Relaxed structures from a DFT study of P substituting for Si at the Σ11 (113)[1-10] symmetric tilt grain boundary in fluorite CoSi2

They can include metastable forms and reference structures, such as a clean host or a free molecule. Learned potentials proposed many of the starting structures, and made any amorphous part.

A slab (Co60PSi119, net moment 1.2 μB), relaxed in r2SCAN with the first 26 atoms held:
180
Lattice="9.3966 6.233 0 -5.638 6.233 0 0 0 36.9" pbc="T T F"
Si 1.898 6.158 16.86
Si 3.777 12.391 16.86
Si -1.894 6.297 16.988
Si 5.623 6.297 16.988
Co -0.006 2.196 17.152
Co 1.874 8.429 17.152
Si -3.769 4.502 17.34
Si 3.748 4.502 17.34
Si -0.004 4.662 17.339
Si 1.875 10.895 17.339
Co -3.834 6.801 18.39
Co 3.683 6.801 18.39
Co 0.057 6.857 18.439
Co 7.574 6.857 18.439
Si -1.757 2.994 18.504
Si 1.75 2.966 18.503
Si 0.123 9.226 18.504
Si 3.63 9.199 18.503
Si -3.775 4.689 19.567
Si 3.742 4.689 19.567
Si 0.009 4.753 19.599
Si 1.889 10.986 19.599
Si -1.894 6.41 19.857
Si 5.624 6.41 19.857
Si 0.006 0.122 19.954
Si 1.886 6.355 19.954
Si -0.039 3.307 6.526
Si 1.825 9.539 6.507
Co 0.045 5.598 6.845
Co 7.602 5.589 6.845
P 1.645 1.737 7.22
Si 0.09 7.896 7.232
Si 7.642 7.903 7.227
Si 3.606 7.965 7.268
Si 0.075 0.05 7.938
Si -1.794 6.066 7.989
Si 5.766 6.131 7.966
Si 1.921 6.215 7.961
Co -2.007 8.318 8.202
Co 5.608 8.351 8.237
Co -0.007 2.278 8.635
Co 1.843 8.465 8.623
Si -3.734 4.375 8.681
Si 3.727 4.363 8.689
Si 0.024 4.504 8.794
Si 1.925 10.704 8.77
Si -1.966 2.716 9.607
Si 1.929 2.735 9.646
Si -0.141 8.931 9.559
Si 3.817 8.981 9.602
Co 1.926 4.995 9.948
Co 5.594 4.979 9.885
Co 3.836 11.263 9.904
Co -1.907 4.997 9.959
Si -1.906 7.265 10.331
Si 5.622 7.263 10.329
Si -0.013 1.015 10.46
Si 1.873 7.216 10.457
Si -0.002 5.569 11.141
Si 7.512 5.561 11.098
Si -3.744 5.575 11.191
Si 3.777 5.572 11.17
Co 1.901 1.593 11.621
Co -0.041 7.822 11.586
Co 3.777 7.835 11.599
Co 7.468 7.798 11.611
Si 5.623 3.873 11.949
Si 3.774 10.123 11.945
Si -1.896 3.856 11.977
Si 1.891 3.881 11.976
Si -0.017 2.157 12.796
Si -1.88 8.4 12.834
Si 1.865 8.395 12.787
Si 5.628 8.395 12.836
Co -0.006 4.463 13.125
Co 1.877 10.701 13.096
Co -3.764 4.448 13.181
Co 3.763 4.457 13.176
Si -3.766 6.712 13.625
Si 0 6.717 13.609
Si 3.752 6.72 13.611
Si 7.515 6.712 13.624
Si 1.869 5.028 14.343
Si 5.647 5.023 14.342
Si 3.742 11.258 14.337
Si -1.877 5.024 14.35
Co -0.007 1.046 14.876
Co -1.879 7.263 14.884
Co 1.873 7.284 14.869
Co 5.634 7.259 14.887
Si 3.764 3.317 15.134
Si -0.01 3.355 15.065
Si 5.64 9.545 15.139
Si 1.868 9.593 15.053
Si 1.947 1.596 16.057
Si 3.824 7.828 16.058
Si 7.435 7.85 16.076
Si -0.08 7.851 16.074
Co -1.857 3.929 16.401
Co 1.846 3.879 16.382
Co 5.662 3.929 16.398
Co 3.723 10.113 16.38
Co 1.869 4.016 20.518
Co -1.877 4.079 20.499
Co 5.641 4.078 20.499
Co 3.748 10.249 20.518
Si 1.878 1.738 20.759
Si -0.006 8 20.758
Si 3.758 7.971 20.759
Si 7.512 8 20.758
Si -0.013 3.454 21.746
Si 3.764 3.459 21.744
Si 1.866 9.686 21.746
Si 5.644 9.692 21.745
Co -0.004 1.18 21.95
Co -1.882 7.415 21.93
Co 1.876 7.413 21.95
Co 5.636 7.415 21.93
Si -1.888 5.171 22.521
Si 1.877 5.164 22.509
Si 5.63 5.171 22.52
Si 3.756 11.397 22.509
Si -3.758 6.849 23.203
Si 3.76 6.849 23.203
Si -0.007 6.862 23.22
Si 7.511 6.862 23.221
Co -3.765 4.593 23.724
Co -0.001 4.602 23.704
Co 3.752 4.593 23.724
Co 1.878 10.835 23.704
Si -0.01 2.302 24.013
Si -1.891 8.521 24.03
Si 1.869 8.535 24.013
Si 5.626 8.521 24.029
Si -1.874 4.028 24.89
Si 1.869 4.01 24.887
Si 5.643 4.028 24.89
Si 3.748 10.243 24.887
Co 1.843 1.705 25.224
Co 3.723 7.938 25.224
Co 0.012 7.976 25.238
Co 7.529 7.976 25.238
Si -3.77 5.706 25.711
Si 0.033 5.729 25.676
Si 3.747 5.706 25.711
Si 7.55 5.729 25.675
Si -1.886 7.408 26.418
Si 5.631 7.408 26.418
Si -0.024 1.167 26.505
Si 1.855 7.4 26.505
Co 1.842 5.126 26.947
Co -1.815 5.177 26.904
Co 5.702 5.177 26.904
Co 3.721 11.359 26.946
Si 1.808 2.824 27.175
Si -1.876 2.875 27.232
Si 0.003 9.108 27.232
Si 3.688 9.057 27.175
Si -3.681 4.613 28.012
Si 3.836 4.613 28.012
Si -0.068 4.551 28.166
Si 1.811 10.784 28.166
Co -1.944 8.6 28.338
Co 5.573 8.599 28.338
Co -0.043 2.3 28.575
Co 1.837 8.532 28.575
Si 0.01 0.061 28.933
Si -1.862 6.332 28.938
Si 1.889 6.294 28.934
Si 5.655 6.331 28.938
Co 1.913 3.968 29.229
Co 3.792 10.201 29.23
Si 1.911 1.695 29.65
Si 3.79 7.928 29.649
Si -0.124 8.047 29.569
Si 7.393 8.047 29.569
Co -3.762 5.688 29.964
Co 3.756 5.688 29.964
Si 3.923 3.505 30.415
Si 5.803 9.738 30.415

A slab (Co60PSi119, net moment 1.2 μB), relaxed in r2SCAN with the first 26 atoms held:
180
Lattice="9.3966 6.233 0 -5.638 6.233 0 0 0 36.9" pbc="T T F"
Si 1.898 6.158 16.86
Si 3.777 12.391 16.86
Si -1.894 6.297 16.988
Si 5.623 6.297 16.988
Co -0.006 2.196 17.152
Co 1.874 8.429 17.152
Si -3.769 4.502 17.34
Si 3.748 4.502 17.34
Si -0.004 4.662 17.339
Si 1.875 10.895 17.339
Co -3.834 6.801 18.39
Co 3.683 6.801 18.39
Co 0.057 6.857 18.439
Co 7.574 6.857 18.439
Si -1.757 2.994 18.504
Si 1.75 2.966 18.503
Si 0.123 9.226 18.504
Si 3.63 9.199 18.503
Si -3.775 4.689 19.567
Si 3.742 4.689 19.567
Si 0.009 4.753 19.599
Si 1.889 10.986 19.599
Si -1.894 6.41 19.857
Si 5.624 6.41 19.857
Si 0.006 0.122 19.954
Si 1.886 6.355 19.954
Si -0.06 3.392 6.508
Si 1.808 9.528 6.492
Co 7.547 5.59 6.851
Co 0.007 5.684 6.86
P 0.124 7.947 7.189
Si 7.614 7.914 7.225
Si 1.766 1.794 7.258
Si 3.599 7.961 7.25
Si -1.895 6.089 7.98
Si 5.721 6.137 7.982
Si -5.618 6.238 7.982
Si 1.92 6.203 7.959
Co -1.862 8.369 8.206
Co 5.577 8.37 8.243
Co -0.002 2.253 8.577
Co 1.821 8.446 8.584
Si -3.778 4.396 8.682
Si 3.739 4.39 8.705
Si 0.009 4.507 8.773
Si 1.908 10.695 8.784
Si -1.971 2.724 9.584
Si 1.953 2.737 9.608
Si -0.084 8.962 9.621
Si 3.77 8.969 9.615
Co -1.926 4.997 9.941
Co 1.915 5.006 9.945
Co 5.594 4.999 9.914
Co 3.799 11.245 9.945
Si -1.89 7.275 10.318
Si 5.617 7.281 10.332
Si -0.004 1.011 10.439
Si 1.875 7.24 10.451
Si -0.013 5.568 11.129
Si 7.505 5.57 11.119
Si -3.757 5.575 11.182
Si 3.765 5.574 11.177
Co 1.905 1.6 11.602
Co -0.041 7.814 11.602
Co 3.778 7.825 11.616
Co 7.482 7.814 11.594
Si -1.896 3.866 11.964
Si 1.888 3.884 11.965
Si 5.622 3.873 11.964
Si 3.768 10.112 11.961
Si -0.009 2.159 12.788
Si -1.884 8.396 12.834
Si 1.866 8.393 12.792
Si 5.636 8.396 12.83
Co -0.007 4.463 13.118
Co 1.874 10.7 13.113
Co -3.762 4.452 13.18
Co 3.758 4.453 13.179
Si -3.766 6.718 13.612
Si 0 6.714 13.616
Si 3.751 6.716 13.62
Si 7.518 6.716 13.612
Si -1.876 5.024 14.347
Si 1.865 5.027 14.339
Si 5.643 5.025 14.348
Si 3.744 11.26 14.34
Co -0.005 1.048 14.872
Co -1.881 7.261 14.885
Co 1.872 7.282 14.874
Co 5.638 7.261 14.885
Si 3.762 3.314 15.136
Si -0.01 3.354 15.062
Si 5.641 9.547 15.136
Si 1.869 9.59 15.06
Si 1.945 1.594 16.056
Si -0.081 7.85 16.074
Si 3.825 7.828 16.056
Si 7.437 7.85 16.073
Co -1.856 3.929 16.4
Co 1.845 3.88 16.381
Co 5.661 3.928 16.399
Co 3.724 10.113 16.381
Co 1.869 4.016 20.518
Co -1.876 4.078 20.499
Co 5.641 4.079 20.499
Co 3.748 10.249 20.518
Si 1.879 1.738 20.76
Si -0.006 8 20.758
Si 3.758 7.971 20.759
Si 7.512 8 20.758
Si -0.013 3.453 21.746
Si 3.764 3.459 21.745
Si 1.866 9.686 21.746
Si 5.644 9.692 21.745
Co -0.004 1.18 21.95
Co -1.881 7.415 21.93
Co 1.876 7.413 21.95
Co 5.636 7.415 21.93
Si -1.888 5.171 22.521
Si 1.877 5.164 22.509
Si 5.63 5.171 22.52
Si 3.756 11.397 22.509
Si -3.757 6.849 23.203
Si 3.76 6.849 23.203
Si -0.006 6.862 23.221
Si 7.511 6.862 23.221
Co -3.765 4.593 23.724
Co -0.001 4.602 23.704
Co 3.753 4.593 23.724
Co 1.878 10.835 23.704
Si -0.01 2.302 24.013
Si -1.891 8.521 24.03
Si 1.87 8.535 24.013
Si 5.626 8.521 24.03
Si -1.874 4.028 24.89
Si 1.869 4.01 24.887
Si 5.643 4.028 24.89
Si 3.748 10.243 24.887
Co 1.844 1.705 25.224
Co 3.723 7.938 25.224
Co 0.012 7.976 25.238
Co 7.529 7.976 25.238
Si -3.77 5.705 25.711
Si 0.033 5.729 25.675
Si 3.747 5.705 25.711
Si 7.55 5.729 25.675
Si -1.886 7.408 26.418
Si 5.631 7.408 26.418
Si -0.024 1.167 26.505
Si 1.855 7.4 26.505
Co 1.842 5.126 26.946
Co -1.815 5.177 26.904
Co 5.703 5.177 26.904
Co 3.721 11.359 26.947
Si 1.808 2.824 27.176
Si -1.876 2.876 27.232
Si 0.004 9.109 27.232
Si 3.687 9.057 27.176
Si -3.681 4.613 28.012
Si 3.836 4.613 28.012
Si -0.068 4.551 28.168
Si 1.811 10.784 28.168
Co -1.944 8.6 28.337
Co 5.573 8.6 28.337
Co -0.043 2.299 28.575
Co 1.837 8.532 28.575
Si 0.01 0.061 28.933
Si -1.862 6.332 28.938
Si 1.89 6.294 28.934
Si 5.655 6.331 28.938
Co 1.913 3.968 29.229
Co 3.792 10.201 29.229
Si -0.124 8.047 29.569
Si 7.393 8.047 29.569
Si 1.911 1.695 29.651
Si 3.79 7.928 29.65
Co -3.762 5.688 29.964
Co 3.756 5.688 29.965
Si 3.922 3.505 30.415
Si 5.802 9.738 30.415

A slab (Co60PSi119), relaxed in r2SCAN with the first 26 atoms held:
180
Lattice="9.3966 6.233 0 -5.638 6.233 0 0 0 36.9" pbc="T T F"
Si 1.898 6.158 16.86
Si 3.777 12.391 16.86
Si -1.894 6.297 16.988
Si 5.623 6.297 16.988
Co -0.006 2.196 17.152
Co 1.874 8.429 17.152
Si -3.769 4.502 17.34
Si 3.748 4.502 17.34
Si -0.004 4.662 17.339
Si 1.875 10.895 17.339
Co -3.834 6.801 18.39
Co 3.683 6.801 18.39
Co 0.057 6.857 18.439
Co 7.574 6.857 18.439
Si -1.757 2.994 18.504
Si 1.75 2.966 18.503
Si 0.123 9.226 18.504
Si 3.63 9.199 18.503
Si -3.775 4.689 19.567
Si 3.742 4.689 19.567
Si 0.009 4.753 19.599
Si 1.889 10.986 19.599
Si -1.894 6.41 19.857
Si 5.624 6.41 19.857
Si 0.006 0.122 19.954
Si 1.886 6.355 19.954
Si -0.081 3.312 6.484
P 1.862 9.472 6.53
Co 0.026 5.603 6.829
Co 7.594 5.485 6.875
Si 1.754 1.77 7.247
Si 7.615 7.839 7.211
Si 0.137 7.92 7.218
Si 3.606 7.978 7.267
Si 1.916 6.218 7.938
Si -1.804 6.122 7.977
Si 5.779 6.146 7.99
Si -5.587 6.205 7.985
Co -1.9 8.368 8.219
Co 5.594 8.365 8.24
Co -0.011 2.21 8.578
Co 1.869 8.469 8.614
Si -3.784 4.388 8.688
Si 3.739 4.378 8.682
Si 0.018 4.463 8.759
Si 1.91 10.683 8.829
Si -1.963 2.718 9.577
Si 1.932 2.734 9.61
Si -0.086 8.95 9.597
Si 3.813 8.964 9.639
Co -1.922 4.998 9.912
Co 1.918 5.007 9.927
Co 5.591 5.001 9.903
Co 3.8 11.234 9.965
Si -1.893 7.276 10.322
Si 5.62 7.279 10.337
Si -0.006 1.001 10.45
Si 1.873 7.239 10.451
Si -0.013 5.568 11.11
Si 7.501 5.575 11.132
Si -3.744 5.572 11.18
Si 3.764 5.573 11.169
Co 1.902 1.597 11.606
Co -0.043 7.812 11.604
Co 3.781 7.82 11.627
Co 7.48 7.82 11.595
Si -1.896 3.872 11.955
Si 1.889 3.884 11.956
Si 5.621 3.869 11.957
Si 3.77 10.105 11.977
Si -0.011 2.162 12.789
Si -1.885 8.395 12.834
Si 1.864 8.39 12.795
Si 5.638 8.397 12.837
Co -0.005 4.468 13.107
Co 1.87 10.698 13.115
Co -3.759 4.453 13.181
Co 3.758 4.452 13.172
Si -3.766 6.717 13.615
Si -0.001 6.715 13.617
Si 3.751 6.712 13.626
Si 7.517 6.716 13.612
Si -1.874 5.026 14.345
Si 1.865 5.027 14.334
Si 5.64 5.024 14.347
Si 3.743 11.26 14.34
Co -0.006 1.049 14.872
Co -1.881 7.262 14.887
Co 1.872 7.28 14.877
Co 5.639 7.26 14.887
Si 3.762 3.315 15.134
Si -0.011 3.357 15.057
Si 5.642 9.547 15.137
Si 1.868 9.589 15.061
Si 1.945 1.595 16.057
Si -0.082 7.85 16.076
Si 3.825 7.828 16.058
Si 7.437 7.85 16.075
Co -1.855 3.929 16.398
Co 1.845 3.881 16.378
Co 5.66 3.928 16.399
Co 3.724 10.113 16.381
Co 1.869 4.016 20.517
Co -1.876 4.078 20.499
Co 5.641 4.079 20.499
Co 3.748 10.249 20.518
Si 1.878 1.738 20.76
Si -0.006 8 20.758
Si 3.758 7.971 20.76
Si 7.511 7.999 20.758
Si -0.013 3.453 21.745
Si 3.764 3.459 21.744
Si 1.866 9.686 21.745
Si 5.643 9.692 21.745
Co -0.004 1.18 21.95
Co -1.882 7.415 21.93
Co 1.876 7.413 21.95
Co 5.636 7.415 21.93
Si -1.888 5.171 22.52
Si 1.877 5.164 22.509
Si 5.63 5.171 22.52
Si 3.756 11.397 22.509
Si -3.757 6.849 23.204
Si 3.76 6.849 23.204
Si -0.007 6.861 23.221
Si 7.511 6.861 23.221
Co -3.765 4.594 23.724
Co -0.002 4.601 23.703
Co 3.752 4.593 23.724
Co 1.878 10.834 23.704
Si -0.01 2.302 24.013
Si -1.892 8.521 24.03
Si 1.869 8.535 24.013
Si 5.626 8.521 24.03
Si -1.874 4.028 24.89
Si 1.869 4.01 24.886
Si 5.643 4.027 24.89
Si 3.748 10.243 24.887
Co 1.843 1.705 25.225
Co 3.723 7.938 25.225
Co 0.011 7.976 25.238
Co 7.529 7.976 25.238
Si -3.77 5.705 25.711
Si 0.033 5.728 25.675
Si 3.747 5.705 25.711
Si 7.55 5.728 25.675
Si -1.886 7.407 26.418
Si 5.631 7.407 26.418
Si -0.024 1.166 26.505
Si 1.855 7.399 26.505
Co 1.841 5.126 26.945
Co -1.815 5.177 26.904
Co 5.702 5.177 26.904
Co 3.721 11.359 26.945
Si 1.808 2.824 27.177
Si -1.876 2.875 27.232
Si 0.004 9.108 27.232
Si 3.687 9.057 27.177
Si -3.681 4.613 28.015
Si 3.836 4.613 28.015
Si -0.068 4.55 28.167
Si 1.812 10.783 28.167
Co -1.944 8.599 28.338
Co 5.573 8.599 28.337
Co -0.043 2.297 28.575
Co 1.836 8.53 28.575
Si 0.012 0.059 28.933
Si -1.862 6.331 28.939
Si 1.891 6.292 28.933
Si 5.655 6.331 28.939
Co 1.912 3.968 29.231
Co 3.792 10.201 29.231
Si -0.124 8.045 29.568
Si 7.393 8.045 29.567
Si 1.912 1.696 29.654
Si 3.791 7.929 29.654
Co -3.761 5.688 29.97
Co 3.757 5.688 29.97
Si 3.923 3.504 30.416
Si 5.802 9.737 30.416

A slab (Co60PSi119), relaxed in r2SCAN with the first 26 atoms held:
180
Lattice="9.3966 6.233 0 -5.638 6.233 0 0 0 36.9" pbc="T T F"
Si 1.898 6.158 16.86
Si 3.777 12.391 16.86
Si -1.894 6.297 16.988
Si 5.623 6.297 16.988
Co -0.006 2.196 17.152
Co 1.874 8.429 17.152
Si -3.769 4.502 17.34
Si 3.748 4.502 17.34
Si -0.004 4.662 17.339
Si 1.875 10.895 17.339
Co -3.834 6.801 18.39
Co 3.683 6.801 18.39
Co 0.057 6.857 18.439
Co 7.574 6.857 18.439
Si -1.757 2.994 18.504
Si 1.75 2.966 18.503
Si 0.123 9.226 18.504
Si 3.63 9.199 18.503
Si -3.775 4.689 19.567
Si 3.742 4.689 19.567
Si 0.009 4.753 19.599
Si 1.889 10.986 19.599
Si -1.894 6.41 19.857
Si 5.624 6.41 19.857
Si 0.006 0.122 19.954
Si 1.886 6.355 19.954
Si -0.059 3.393 6.506
Si 1.809 9.527 6.491
Co 7.547 5.59 6.851
Co 0.007 5.684 6.859
P 0.123 7.947 7.188
Si 7.615 7.913 7.224
Si 1.765 1.796 7.256
Si 3.601 7.96 7.252
Si -1.895 6.086 7.979
Si 5.721 6.138 7.982
Si -5.617 6.237 7.982
Si 1.92 6.205 7.958
Co -1.863 8.369 8.206
Co 5.579 8.371 8.244
Co -0.002 2.253 8.576
Co 1.821 8.447 8.583
Si -3.778 4.396 8.683
Si 3.739 4.39 8.704
Si 0.008 4.507 8.772
Si 1.909 10.695 8.784
Si -1.97 2.724 9.584
Si 1.952 2.737 9.607
Si -0.085 8.962 9.62
Si 3.771 8.969 9.615
Co -1.926 4.997 9.942
Co 1.915 5.007 9.943
Co 5.594 5 9.913
Co 3.798 11.245 9.945
Si -1.89 7.275 10.318
Si 5.617 7.281 10.332
Si -0.004 1.012 10.439
Si 1.875 7.241 10.45
Si -0.013 5.568 11.129
Si 7.504 5.57 11.119
Si -3.757 5.575 11.182
Si 3.765 5.574 11.177
Co 1.905 1.601 11.602
Co -0.041 7.814 11.601
Co 3.778 7.825 11.616
Co 7.482 7.814 11.594
Si -1.896 3.865 11.965
Si 1.888 3.884 11.965
Si 5.622 3.872 11.964
Si 3.768 10.112 11.962
Si -0.01 2.159 12.788
Si -1.884 8.396 12.834
Si 1.866 8.392 12.792
Si 5.636 8.396 12.83
Co -0.007 4.463 13.118
Co 1.874 10.7 13.113
Co -3.762 4.452 13.18
Co 3.758 4.453 13.178
Si -3.766 6.718 13.612
Si 0 6.714 13.616
Si 3.751 6.716 13.62
Si 7.518 6.716 13.612
Si -1.876 5.024 14.347
Si 1.865 5.027 14.339
Si 5.643 5.025 14.348
Si 3.744 11.26 14.34
Co -0.005 1.048 14.872
Co -1.881 7.261 14.885
Co 1.872 7.282 14.874
Co 5.638 7.261 14.885
Si 3.762 3.314 15.136
Si -0.01 3.354 15.062
Si 5.641 9.546 15.137
Si 1.869 9.59 15.06
Si 1.945 1.594 16.056
Si -0.082 7.85 16.074
Si 3.825 7.828 16.056
Si 7.437 7.85 16.073
Co -1.856 3.929 16.399
Co 1.845 3.88 16.381
Co 5.661 3.929 16.399
Co 3.724 10.113 16.381
Co 1.869 4.016 20.518
Co -1.876 4.078 20.499
Co 5.641 4.078 20.499
Co 3.748 10.249 20.518
Si 1.878 1.738 20.759
Si -0.006 8 20.758
Si 3.758 7.971 20.759
Si 7.512 8 20.758
Si -0.013 3.453 21.746
Si 3.764 3.459 21.745
Si 1.866 9.686 21.745
Si 5.644 9.692 21.745
Co -0.004 1.18 21.95
Co -1.881 7.415 21.93
Co 1.876 7.413 21.95
Co 5.636 7.415 21.93
Si -1.888 5.171 22.521
Si 1.877 5.164 22.51
Si 5.63 5.171 22.52
Si 3.756 11.397 22.51
Si -3.757 6.849 23.204
Si 3.76 6.849 23.204
Si -0.007 6.862 23.221
Si 7.511 6.861 23.221
Co -3.765 4.594 23.724
Co -0.001 4.601 23.704
Co 3.753 4.594 23.724
Co 1.878 10.835 23.704
Si -0.01 2.302 24.013
Si -1.891 8.522 24.03
Si 1.87 8.535 24.013
Si 5.626 8.521 24.03
Si -1.874 4.028 24.89
Si 1.869 4.01 24.887
Si 5.643 4.028 24.89
Si 3.748 10.243 24.887
Co 1.844 1.705 25.225
Co 3.723 7.938 25.225
Co 0.012 7.976 25.238
Co 7.529 7.976 25.238
Si -3.77 5.705 25.712
Si 0.033 5.729 25.675
Si 3.747 5.705 25.711
Si 7.55 5.729 25.675
Si -1.886 7.408 26.418
Si 5.631 7.407 26.418
Si -0.024 1.166 26.505
Si 1.855 7.4 26.505
Co 1.842 5.126 26.945
Co -1.815 5.177 26.904
Co 5.702 5.177 26.904
Co 3.721 11.359 26.945
Si 1.808 2.824 27.177
Si -1.876 2.875 27.232
Si 0.004 9.108 27.232
Si 3.687 9.057 27.177
Si -3.681 4.613 28.015
Si 3.836 4.614 28.015
Si -0.068 4.55 28.167
Si 1.812 10.783 28.168
Co -1.944 8.599 28.337
Co 5.573 8.599 28.337
Co -0.043 2.297 28.575
Co 1.836 8.53 28.575
Si 0.012 0.059 28.933
Si -1.862 6.331 28.939
Si 1.891 6.293 28.933
Si 5.655 6.331 28.939
Co 1.912 3.968 29.231
Co 3.792 10.201 29.231
Si -0.124 8.045 29.568
Si 7.394 8.045 29.568
Si 1.912 1.696 29.655
Si 3.791 7.929 29.655
Co -3.76 5.688 29.97
Co 3.757 5.688 29.97
Si 3.923 3.504 30.416
Si 5.802 9.737 30.416
